Relaxed structures from a DFT study of an O vacancy near the interface of SiO2 on Si3N4

They can include metastable forms and reference structures, such as a clean host or a free molecule. Learned potentials proposed many of the starting structures, and made any amorphous part.

A periodic cell (H11N81O74Si97, charge +2), relaxed in r2SCAN:
263
Lattice="11.3 0 0 0 11.3 0 0.0291 0.0511 25.4063" pbc="T T T"
O 6.278 10.178 0.137
N 1.761 6.492 0.314
Si 6.852 8.662 0.253
Si 3.197 9.778 0.32
O 10.49 10.63 0.331
O 8.915 5.998 0.42
N 10.7 7.899 0.418
Si 9.609 2.274 0.689
O 4.939 5.968 0.815
N 4.166 8.405 0.809
O 11.086 2.942 0.881
N 1.655 9.299 0.871
Si 1.154 2.018 1.062
Si 6.073 4.85 1.122
N 3.759 11.189 1.097
N 8.293 3.136 1.297
Si 3.451 3.852 1.328
Si 5.495 10.952 1.286
Si 9.986 6.668 1.427
N 6.25 1.081 1.615
O 2.541 2.56 1.697
N 5.057 3.551 1.743
N 9.244 0.901 1.844
N 6.612 7.996 1.833
Si 1.496 6.156 1.944
Si 10.598 11.155 1.899
N 11.173 5.53 1.984
Si 7.757 1.633 2.083
N 0.661 0.902 2.226
N 2.683 4.991 2.325
Si 5.012 8.448 2.373
N 7.078 5.319 2.456
Si 1.282 9.214 2.569
Si 5.499 2.19 2.729
Si 8.015 3.928 2.809
N 5.192 10.085 2.801
N 9.136 7.147 2.921
N 10.961 9.793 2.859
Si 3.741 11.045 2.884
Si 7.38 6.962 2.962
H 10.246 9.081 2.973
N 1.451 7.561 3.062
N 7.055 2.582 3.421
Si 10.962 4.633 3.441
H 3.617 6.9 3.462
N 2.368 10.2 3.502
N 4.288 1.288 3.626
N 0.861 3.446 3.737
N 9.478 3.864 3.733
N 4.389 7.509 3.687
Si 0.694 1.717 3.831
Si 2.364 4.264 3.841
H 9.701 1.853 4.08
N 10.454 1.296 4.452
Si 9.643 6.724 4.546
N 11.149 6.004 4.637
N 6.817 7.403 4.598
N 2.409 5.691 4.727
Si 1.324 6.933 4.71
N 1.939 1.154 4.91
N 3.416 3.538 4.986
Si 3.507 1.874 5.087
N 8.421 5.553 5.127
Si 1.88 10.724 5.084
H 7.425 2.454 5.202
Si 5.229 7.223 5.153
Si 9.03 4.022 5.453
N 0.319 10.398 5.666
Si 10.278 0.301 5.764
Si 3.299 4.999 5.948
Si 7.772 6.845 5.935
N 9.261 7.765 5.872
N 8.084 2.694 5.957
N 4.855 5.679 6.024
N 1.825 7.709 6.211
N 3.067 10.142 6.216
N 8.92 10.667 6.255
H 10.856 4.995 6.372
H 5.572 10.664 6.365
N 4.194 1.52 6.644
N 5.044 8.283 6.56
N 10.172 4.303 6.66
Si 3.331 8.525 6.784
Si 9.283 9.074 6.897
Si 4.3 11.115 6.914
N 10.732 0.842 7.306
N 2.266 5.175 7.364
Si 5.782 5.28 7.43
N 6.987 6.565 7.417
Si 0.351 10.624 7.368
Si 7.479 2.493 7.539
N 6.072 3.552 7.626
Si 1.807 6.792 7.728
N 7.679 9.171 7.749
Si 7.981 10.899 7.709
Si 6.307 8.15 7.844
N 6.805 0.866 7.886
Si 4.69 2.542 8.015
N 10.749 9.279 7.962
N 1.635 0.188 8.137
Si 10.251 3.792 8.246
N 0.585 3.152 8.277
N 3.142 7.69 8.321
Si 0.543 1.487 8.378
N 8.925 2.712 8.525
Si 1.962 4.058 8.608
N 4.234 10.823 8.658
N 3.26 3.057 8.8
N 4.886 5.54 8.859
N 0.578 6.931 8.96
Si 5.676 0.365 9.184
N 8.88 11.171 9.158
Si 0.221 8.584 9.3
Si 4.276 7.021 9.427
Si 2.619 10.932 9.395
N 5.574 8.171 9.463
Si 9.427 1.454 9.584
N 5.119 1.855 9.644
N 10.236 4.828 9.616
H 5.288 4.998 9.616
N 1.696 9.527 9.867
N 11.119 1.248 9.961
N 1.745 4.806 10.176
H 9.387 4.804 10.162
Si 0.264 5.707 10.212
Si 3.596 2.288 10.313
N 6.459 10.661 10.292
Si 8.062 11.149 10.634
N 2.467 0.974 10.66
Si 5.801 9.179 10.816
N 10.905 8.658 10.916
N 8.49 1.526 11.018
N 3.866 6.539 11.051
H 8.789 7.026 11.094
Si 0.736 0.858 11.323
Si 2.983 5.022 11.343
Si 1.184 9.164 11.45
N 3.835 3.494 11.571
Si 9.983 7.507 11.8
N 11.174 6.209 11.864
O 6.914 8.704 11.943
N 4.361 9.3 11.927
N 8.716 10.639 12.168
Si 3.732 7.694 12.317
N 1.039 10.648 12.263
N 2.007 7.976 12.432
Si 9.201 1.029 12.461
N 10.86 1.545 12.572
O 2.269 5.341 12.797
Si 4.922 3.402 12.915
O 5.624 4.862 12.92
Si 1.169 6.536 12.942
O 6.178 2.402 12.989
Si 7.41 9.903 12.952
N 6.097 11.1 13.011
Si 4.601 10.354 13.302
N 9.613 8.137 13.37
H 10.133 8.998 13.517
O 3.173 0.16 13.729
O 8.355 1.37 13.823
N 4.627 7.164 13.759
Si 1.54 10.66 13.844
Si 6.735 1.166 13.852
O 1.697 2.427 13.91
Si 5.95 6.053 13.95
O 7.426 6.774 13.972
Si 0.206 1.795 14.094
O 4.158 2.786 14.274
O 0.837 6.785 14.54
Si 8.382 7.975 14.547
Si 2.999 1.737 14.575
N 7.52 9.475 14.625
O 0.602 0.323 14.707
O 1.606 9.344 14.708
N 4.75 9.683 14.889
O 10.655 2.533 15.24
Si 4.437 8.035 15.236
O 6.35 0.658 15.375
O 6.014 5.283 15.389
Si 1.501 7.924 15.49
Si 6.258 10.296 15.574
O 3.024 7.604 15.88
O 9.051 7.8 16.021
O 2.755 1.223 16.076
O 5.516 7.568 16.359
Si 10.551 2.117 16.801
Si 6.085 6.11 16.776
O 0.747 8.103 16.903
O 9.951 5.642 17.106
O 0.24 0.924 17.183
O 9.019 1.937 17.195
O 6.196 10.047 17.173
Si 1.833 0.658 17.333
Si 8.981 6.962 17.379
O 7.51 6.353 17.508
O 2.014 10.362 17.564
O 11.202 3.374 17.654
O 5.274 5.22 17.805
Si 10.891 4.837 18.042
Si 1.17 9.095 18.151
O 4.747 2.826 18.321
O 6.985 0.784 18.484
Si 8.055 1.953 18.508
O 7.296 3.397 18.517
O 2.335 1.575 18.557
Si 5.939 10.873 18.553
O 4.476 0.24 18.699
Si 5.784 3.995 18.73
O 11.067 9.677 18.709
O 9.526 7.597 18.752
Si 3.87 1.694 19.059
O 0.21 5.449 19.308
O 1.979 8.23 19.259
Si 9.947 8.935 19.613
O 9.031 1.656 19.752
O 8.575 9.73 19.816
O 6.085 9.955 19.879
O 5.745 4.638 20.199
O 3.819 6.57 20.277
O 3.853 2.176 20.589
Si 2.521 7.488 20.617
O 1.766 3.898 20.707
Si 0.69 5.089 20.874
Si 7.356 9.924 20.89
Si 4.839 5.613 21.13
O 10.615 8.811 21.083
Si 8.934 1.072 21.278
O 1.376 6.496 21.255
O 7.619 0.12 21.509
Si 3.072 3.268 21.482
O 10.208 0.128 21.593
O 10.603 4.626 21.568
O 2.916 8.59 21.73
O 3.965 4.529 21.968
O 5.799 6.542 22
O 7.245 8.745 21.995
O 8.909 2.458 22.113
Si 10.829 10.043 22.169
O 1.106 10.355 22.375
O 2.579 2.426 22.736
Si 9.983 3.544 22.661
Si 6.808 7.43 22.897
Si 2.183 9.305 22.985
O 11.236 2.65 23.107
O 8.084 6.495 23.292
O 10.102 9.533 23.504
Si 1.402 2.914 23.706
O 1.458 4.609 23.695
O 1.269 8.219 23.776
O 9.278 4.313 23.88
O 3.662 6.561 23.99
O 3.215 9.913 24.074
N 6.094 7.813 24.4
Si 8.268 5.412 24.51
Si 2.522 5.519 24.565
H 9.471 1.802 24.743
O 1.569 1.862 24.92
O 6.85 4.816 25.05
Si 4.675 7.2 25.137
Si 9.94 9.313 25.1
O 3.319 4.245 25.178
O 8.42 8.928 25.342
Si 1.056 8.027 25.369

A periodic cell (H11N81O74Si97, charge +1, net moment 1 μB), relaxed in r2SCAN:
263
Lattice="11.3 0 0 0 11.3 0 0.0291 0.0511 25.4063" pbc="T T T"
O 6.286 10.151 0.12
Si 6.856 8.631 0.237
N 1.778 6.472 0.32
Si 3.2 9.746 0.289
O 10.494 10.605 0.342
O 8.937 5.953 0.407
N 10.71 7.875 0.424
Si 9.625 2.253 0.688
O 4.953 5.946 0.811
N 4.173 8.382 0.796
O 11.091 2.933 0.914
N 1.661 9.277 0.858
Si 1.157 2.002 1.077
Si 6.085 4.826 1.109
N 3.765 11.161 1.072
N 8.301 3.11 1.284
Si 3.462 3.833 1.331
Si 5.5 10.928 1.264
Si 9.996 6.639 1.414
N 6.256 1.057 1.603
O 2.549 2.544 1.703
N 5.068 3.53 1.742
N 9.254 0.88 1.848
N 6.614 7.974 1.822
Si 1.512 6.141 1.945
Si 10.606 11.135 1.904
N 11.189 5.515 1.984
Si 7.765 1.609 2.07
N 0.669 0.882 2.237
N 2.698 4.975 2.329
N 7.09 5.297 2.444
Si 5.017 8.428 2.359
Si 1.295 9.199 2.558
Si 5.51 2.168 2.72
Si 8.026 3.907 2.791
N 5.198 10.067 2.784
Si 7.39 6.943 2.947
N 9.146 7.132 2.902
H 10.263 9.052 2.948
N 10.974 9.771 2.862
Si 3.749 11.028 2.867
N 1.47 7.55 3.058
N 7.066 2.56 3.407
Si 10.975 4.622 3.436
H 3.626 6.886 3.458
N 2.379 10.188 3.495
N 4.298 1.27 3.622
N 0.871 3.437 3.743
N 9.488 3.853 3.718
N 4.397 7.497 3.679
Si 0.703 1.707 3.834
Si 2.375 4.253 3.845
H 9.71 1.851 4.065
N 10.458 1.295 4.445
Si 9.66 6.724 4.528
N 11.164 6.003 4.628
N 6.829 7.393 4.579
N 2.418 5.681 4.726
Si 1.342 6.93 4.707
N 1.953 1.147 4.907
N 3.427 3.53 4.99
Si 3.521 1.865 5.087
N 8.44 5.553 5.104
Si 5.244 7.215 5.142
Si 1.895 10.718 5.078
H 7.427 2.455 5.177
Si 9.036 4.018 5.434
N 0.33 10.402 5.656
Si 10.282 0.302 5.756
N 8.078 2.7 5.936
Si 3.312 4.998 5.948
Si 7.79 6.841 5.912
N 9.274 7.771 5.851
N 4.871 5.673 6.011
N 1.852 7.714 6.201
N 3.086 10.147 6.215
H 10.867 4.994 6.334
N 8.925 10.673 6.253
H 5.583 10.664 6.385
N 5.07 8.277 6.546
N 10.186 4.303 6.629
N 4.201 1.524 6.652
Si 3.36 8.53 6.777
Si 9.301 9.079 6.883
Si 4.311 11.122 6.931
N 10.74 0.855 7.288
N 2.282 5.193 7.364
Si 5.797 5.275 7.418
N 7.013 6.55 7.393
Si 0.365 10.641 7.357
Si 7.481 2.493 7.52
N 6.076 3.548 7.623
Si 1.83 6.813 7.727
N 7.708 9.163 7.742
Si 7.994 10.897 7.723
Si 6.342 8.133 7.828
N 6.814 0.871 7.895
N 10.768 9.293 7.947
Si 4.695 2.545 8.031
N 1.644 0.213 8.121
N 0.598 3.17 8.247
Si 10.263 3.807 8.219
N 3.169 7.708 8.319
Si 0.546 1.507 8.36
N 8.933 2.732 8.483
Si 1.968 4.074 8.603
N 4.24 10.837 8.671
N 3.275 3.086 8.812
N 4.9 5.541 8.84
N 0.595 6.967 8.949
Si 5.689 0.368 9.211
N 8.906 11.18 9.157
Si 0.241 8.618 9.296
Si 4.305 7.024 9.421
N 5.645 8.133 9.442
Si 2.62 10.967 9.393
Si 9.419 1.481 9.55
N 10.24 4.849 9.584
H 5.273 4.98 9.597
N 5.115 1.861 9.666
N 11.104 1.296 9.934
N 1.7 9.569 9.868
H 9.346 4.932 10.046
N 1.714 4.82 10.16
Si 0.258 5.743 10.19
Si 3.587 2.31 10.332
N 6.509 10.648 10.273
N 2.44 1.015 10.636
Si 8.098 11.179 10.65
Si 5.955 9.116 10.801
N 10.9 8.71 10.898
N 8.466 1.587 10.963
N 3.851 6.517 11.027
H 8.823 7.023 11.009
Si 0.709 0.93 11.3
Si 2.926 5.048 11.342
Si 1.158 9.256 11.454
N 3.708 3.5 11.616
N 11.196 6.28 11.828
Si 9.974 7.541 11.756
O 7.161 8.729 11.865
N 4.573 9.141 11.878
N 0.936 10.751 12.248
N 8.827 10.759 12.192
Si 3.778 7.667 12.3
Si 9.155 1.179 12.444
N 2.06 8.103 12.433
N 10.849 1.717 12.549
O 2.233 5.443 12.793
Si 1.164 6.673 12.926
O 5.559 4.754 13.023
Si 7.598 9.882 12.975
N 6.248 11.009 12.985
Si 4.643 3.415 13.069
O 5.66 2.206 13.25
Si 4.772 10.209 13.24
N 9.559 8.143 13.316
O 3.413 11.086 13.374
H 10.174 8.912 13.569
Si 1.849 10.838 13.648
O 8.183 1.623 13.679
N 4.586 7.087 13.783
Si 6.647 1.113 13.867
O 7.388 6.749 13.894
Si 5.929 6.002 13.985
Si 0.108 2.088 14.069
O 1.547 1.113 14.165
O 3.654 3.137 14.383
O 0.726 7.072 14.451
Si 8.386 7.886 14.545
O 1.055 3.305 14.635
N 7.636 9.435 14.658
O 1.344 9.764 14.736
N 4.91 9.598 14.856
Si 2.388 2.413 15.003
O 10.357 1.705 15.187
Si 4.404 8.028 15.227
O 6.438 0.573 15.4
O 6.083 5.301 15.444
Si 1.367 8.245 15.394
Si 6.343 10.225 15.602
O 2.889 7.893 15.708
O 9.044 7.607 15.988
O 2.54 1.596 16.372
O 5.301 7.486 16.458
Si 10.392 1.854 16.803
O 0.66 8.302 16.833
Si 6.03 6.1 16.853
O 8.869 1.677 17.236
O 9.806 5.494 17.195
O 6.21 9.995 17.209
O 0.146 0.748 17.308
O 11.031 3.258 17.255
Si 8.961 6.841 17.41
Si 1.737 0.702 17.543
O 7.401 6.469 17.617
O 2.052 10.409 17.623
O 5.218 5.115 17.793
Si 1.167 9.134 18.149
Si 10.394 4.4 18.229
O 4.62 2.754 18.389
O 7.196 3.296 18.499
O 6.874 0.727 18.645
Si 7.971 1.867 18.565
Si 5.878 10.785 18.6
Si 5.703 3.905 18.739
O 9.55 7.589 18.722
O 4.41 0.15 18.757
O 11.097 9.689 18.807
O 2.243 1.468 18.86
O 0.258 5.064 19.125
Si 3.829 1.6 19.195
O 2.001 8.191 19.176
Si 9.941 8.893 19.615
O 8.973 1.6 19.796
O 8.564 9.696 19.819
O 6.049 9.851 19.917
O 5.713 4.578 20.2
O 3.811 6.511 20.257
Si 2.474 7.399 20.53
O 3.944 2.096 20.72
Si 0.67 4.939 20.688
O 1.811 3.787 20.756
Si 7.348 9.865 20.893
Si 4.826 5.571 21.126
O 1.307 6.389 21.064
O 10.567 8.747 21.109
Si 8.905 1.012 21.311
O 7.598 0.049 21.55
Si 3.112 3.214 21.546
O 10.621 4.53 21.518
O 10.191 0.079 21.61
O 2.844 8.479 21.689
O 3.977 4.505 22.014
O 5.796 6.503 21.989
O 7.265 8.69 22.006
O 8.901 2.39 22.162
Si 10.812 9.989 22.164
O 1.094 10.295 22.363
Si 10 3.494 22.629
O 2.625 2.399 22.822
Si 6.812 7.379 22.884
Si 2.163 9.226 22.948
O 11.246 2.596 23.106
O 8.087 6.449 23.287
O 10.104 9.501 23.52
Si 1.396 2.881 23.722
O 1.438 4.57 23.748
O 1.252 8.159 23.768
O 9.306 4.277 23.86
O 3.662 6.533 23.989
O 3.206 9.837 24.041
N 6.103 7.777 24.391
Si 8.291 5.364 24.494
Si 2.524 5.486 24.567
H 9.51 1.773 24.745
O 1.544 1.823 24.94
O 6.867 4.781 25.044
Si 4.68 7.171 25.125
Si 9.946 9.288 25.108
O 3.343 4.227 25.184
Si 1.061 7.996 25.363
O 8.429 8.896 25.363

A periodic cell (H11N81O74Si97, charge +1, net moment 1 μB), relaxed in r2SCAN:
263
Lattice="11.3 0 0 0 11.3 0 0.0291 0.0511 25.4063" pbc="T T T"
O 6.29 10.156 0.137
Si 6.861 8.638 0.248
N 1.776 6.472 0.321
Si 3.202 9.753 0.311
O 10.5 10.603 0.325
O 8.926 5.967 0.412
N 10.709 7.874 0.421
Si 9.615 2.253 0.678
O 4.953 5.955 0.825
N 4.173 8.386 0.811
O 11.089 2.921 0.885
N 1.662 9.276 0.871
Si 1.16 1.998 1.048
Si 6.083 4.831 1.119
N 3.766 11.166 1.091
N 8.301 3.112 1.297
Si 3.461 3.831 1.324
Si 5.502 10.93 1.281
Si 9.993 6.64 1.419
N 6.258 1.059 1.613
O 2.546 2.541 1.687
N 5.067 3.531 1.747
N 9.253 0.876 1.839
N 6.62 7.977 1.834
Si 1.506 6.133 1.945
Si 10.607 11.132 1.889
N 11.182 5.508 1.985
Si 7.767 1.609 2.079
N 0.67 0.881 2.218
N 2.694 4.968 2.327
Si 5.02 8.428 2.37
N 7.088 5.296 2.457
Si 1.29 9.191 2.565
Si 5.509 2.169 2.727
Si 8.024 3.905 2.806
N 5.199 10.066 2.8
N 9.145 7.121 2.917
N 10.97 9.773 2.856
Si 3.747 11.024 2.877
Si 7.389 6.94 2.959
H 10.255 9.059 2.962
N 1.459 7.54 3.065
N 7.065 2.557 3.42
Si 10.972 4.61 3.439
H 3.626 6.881 3.461
N 2.376 10.179 3.499
N 4.295 1.267 3.622
N 0.87 3.424 3.738
N 9.488 3.842 3.733
N 4.398 7.49 3.687
Si 0.704 1.694 3.822
Si 2.374 4.242 3.841
H 9.71 1.822 4.073
N 10.465 1.273 4.45
Si 9.653 6.702 4.542
N 11.158 5.981 4.638
N 6.827 7.38 4.597
N 2.417 5.669 4.728
Si 1.333 6.912 4.711
N 1.947 1.131 4.906
N 3.424 3.516 4.987
Si 3.515 1.851 5.083
N 8.432 5.531 5.129
Si 1.89 10.702 5.081
H 7.44 2.43 5.201
Si 5.24 7.202 5.153
Si 9.042 4 5.454
N 0.33 10.376 5.666
Si 10.291 0.28 5.765
Si 3.307 4.978 5.949
Si 7.783 6.824 5.934
N 9.271 7.745 5.868
N 8.097 2.672 5.957
N 4.865 5.657 6.022
N 1.835 7.687 6.212
N 3.077 10.119 6.212
N 8.932 10.647 6.254
H 10.864 4.977 6.376
H 5.581 10.643 6.36
N 4.204 1.497 6.64
N 5.055 8.261 6.559
N 10.181 4.282 6.663
Si 3.342 8.502 6.785
Si 9.295 9.053 6.896
Si 4.309 11.093 6.912
N 10.744 0.821 7.306
N 2.274 5.153 7.363
Si 5.793 5.258 7.428
N 6.998 6.544 7.414
Si 0.363 10.603 7.369
Si 7.492 2.469 7.54
N 6.084 3.53 7.622
Si 1.817 6.771 7.731
N 7.691 9.149 7.745
Si 7.994 10.877 7.712
Si 6.318 8.128 7.847
N 6.816 0.844 7.881
Si 4.7 2.519 8.013
N 10.76 9.257 7.961
N 1.647 0.168 8.133
Si 10.262 3.769 8.25
N 0.597 3.129 8.278
N 3.155 7.665 8.32
Si 0.553 1.463 8.384
N 8.938 2.688 8.527
Si 1.973 4.037 8.61
N 4.243 10.802 8.653
N 3.272 3.036 8.796
N 4.898 5.518 8.855
N 0.587 6.911 8.959
Si 5.687 0.341 9.182
N 8.891 11.149 9.158
Si 0.231 8.564 9.304
Si 4.289 6.998 9.43
Si 2.628 10.913 9.395
N 5.586 8.15 9.462
Si 9.439 1.43 9.591
N 5.13 1.832 9.637
N 10.248 4.808 9.617
H 5.292 4.971 9.613
N 1.706 9.507 9.861
N 11.132 1.222 9.964
N 1.758 4.788 10.173
H 9.405 4.776 10.172
Si 0.276 5.689 10.218
Si 3.608 2.267 10.313
N 6.47 10.636 10.284
Si 8.071 11.126 10.638
N 2.478 0.954 10.653
Si 5.813 9.157 10.822
N 10.919 8.639 10.918
N 8.502 1.503 11.02
N 3.885 6.512 11.049
H 8.807 7.007 11.093
Si 0.744 0.832 11.338
Si 2.997 5 11.343
Si 1.203 9.141 11.451
N 3.848 3.472 11.565
Si 9.996 7.489 11.809
N 11.188 6.19 11.865
O 6.933 8.68 11.935
N 4.376 9.275 11.927
N 8.727 10.614 12.163
Si 3.751 7.667 12.321
N 1.073 10.623 12.264
N 2.025 7.944 12.407
Si 9.212 1.002 12.466
N 10.87 1.506 12.579
O 2.281 5.315 12.793
Si 4.933 3.384 12.916
O 5.642 4.84 12.9
Si 1.187 6.516 12.945
O 6.176 2.369 12.984
Si 7.427 9.873 12.958
N 6.113 11.07 13
Si 4.619 10.327 13.312
N 9.618 8.114 13.374
H 10.168 8.95 13.551
O 3.205 0.142 13.729
Si 6.74 1.136 13.85
O 8.358 1.346 13.818
N 4.639 7.132 13.756
O 1.704 2.381 13.887
Si 5.968 6.022 13.949
Si 1.578 10.638 13.85
O 7.436 6.757 13.97
Si 0.21 1.758 14.114
O 4.159 2.785 14.271
O 0.871 6.785 14.533
Si 3.009 1.727 14.581
Si 8.397 7.949 14.573
N 7.534 9.455 14.625
O 0.617 0.278 14.707
O 1.694 9.309 14.685
N 4.774 9.646 14.888
O 10.658 2.512 15.229
Si 4.474 7.996 15.247
O 6.348 0.631 15.366
O 6.024 5.23 15.37
Si 1.546 7.903 15.503
Si 6.273 10.268 15.583
O 3.066 7.571 15.904
O 9.056 7.801 16.035
O 2.761 1.216 16.075
O 5.593 7.526 16.329
Si 10.58 2.192 16.835
Si 6.167 6.061 16.758
O 0.765 8.143 16.883
O 10.13 5.657 17.006
O 0.235 0.933 17.167
O 9.036 1.936 17.184
O 6.19 10.03 17.178
Si 1.815 0.674 17.339
Si 9.105 6.847 17.343
O 7.614 6.237 17.433
O 2.016 10.38 17.578
O 11.225 3.403 17.652
Si 0.148 5.001 17.684
O 5.329 5.223 17.809
Si 1.173 9.108 18.153
O 4.744 2.837 18.31
O 7.013 0.77 18.462
Si 8.089 1.947 18.497
O 7.297 3.368 18.547
O 2.343 1.58 18.558
Si 5.954 10.878 18.552
O 4.495 0.252 18.701
Si 5.802 3.985 18.735
O 9.532 7.565 18.73
O 11.066 9.665 18.717
Si 3.875 1.704 19.052
O 0.188 5.439 19.229
O 1.988 8.238 19.251
Si 9.945 8.883 19.592
O 9.046 1.606 19.747
O 8.58 9.691 19.822
O 6.088 9.954 19.878
O 5.733 4.619 20.21
O 3.822 6.563 20.259
O 3.857 2.183 20.585
Si 2.5 7.452 20.596
O 1.743 3.878 20.674
Si 0.643 5.077 20.733
Si 7.362 9.904 20.882
Si 4.821 5.6 21.121
O 10.611 8.778 21.074
O 1.366 6.456 21.221
Si 8.942 1.047 21.269
O 7.629 0.093 21.517
Si 3.04 3.272 21.453
O 10.607 4.614 21.546
O 10.211 0.102 21.608
O 2.909 8.545 21.726
O 3.93 4.532 21.963
O 5.782 6.52 22.01
O 7.231 8.728 21.995
O 8.908 2.436 22.103
Si 10.826 10.007 22.152
O 1.103 10.319 22.378
Si 9.986 3.54 22.616
O 2.564 2.424 22.718
Si 6.801 7.41 22.885
Si 2.182 9.267 22.972
O 11.22 2.633 23.108
O 8.079 6.482 23.291
O 10.106 9.494 23.499
Si 1.387 2.898 23.688
O 1.447 4.583 23.739
O 1.272 8.187 23.78
O 9.275 4.291 23.857
O 3.667 6.544 23.997
O 3.214 9.878 24.069
N 6.1 7.793 24.401
Si 8.275 5.388 24.493
Si 2.529 5.493 24.565
H 9.476 1.779 24.735
O 1.568 1.844 24.907
O 6.859 4.795 25.051
Si 4.682 7.178 25.136
Si 9.949 9.285 25.09
O 3.353 4.234 25.179
Si 1.065 8 25.368
O 8.431 8.904 25.356
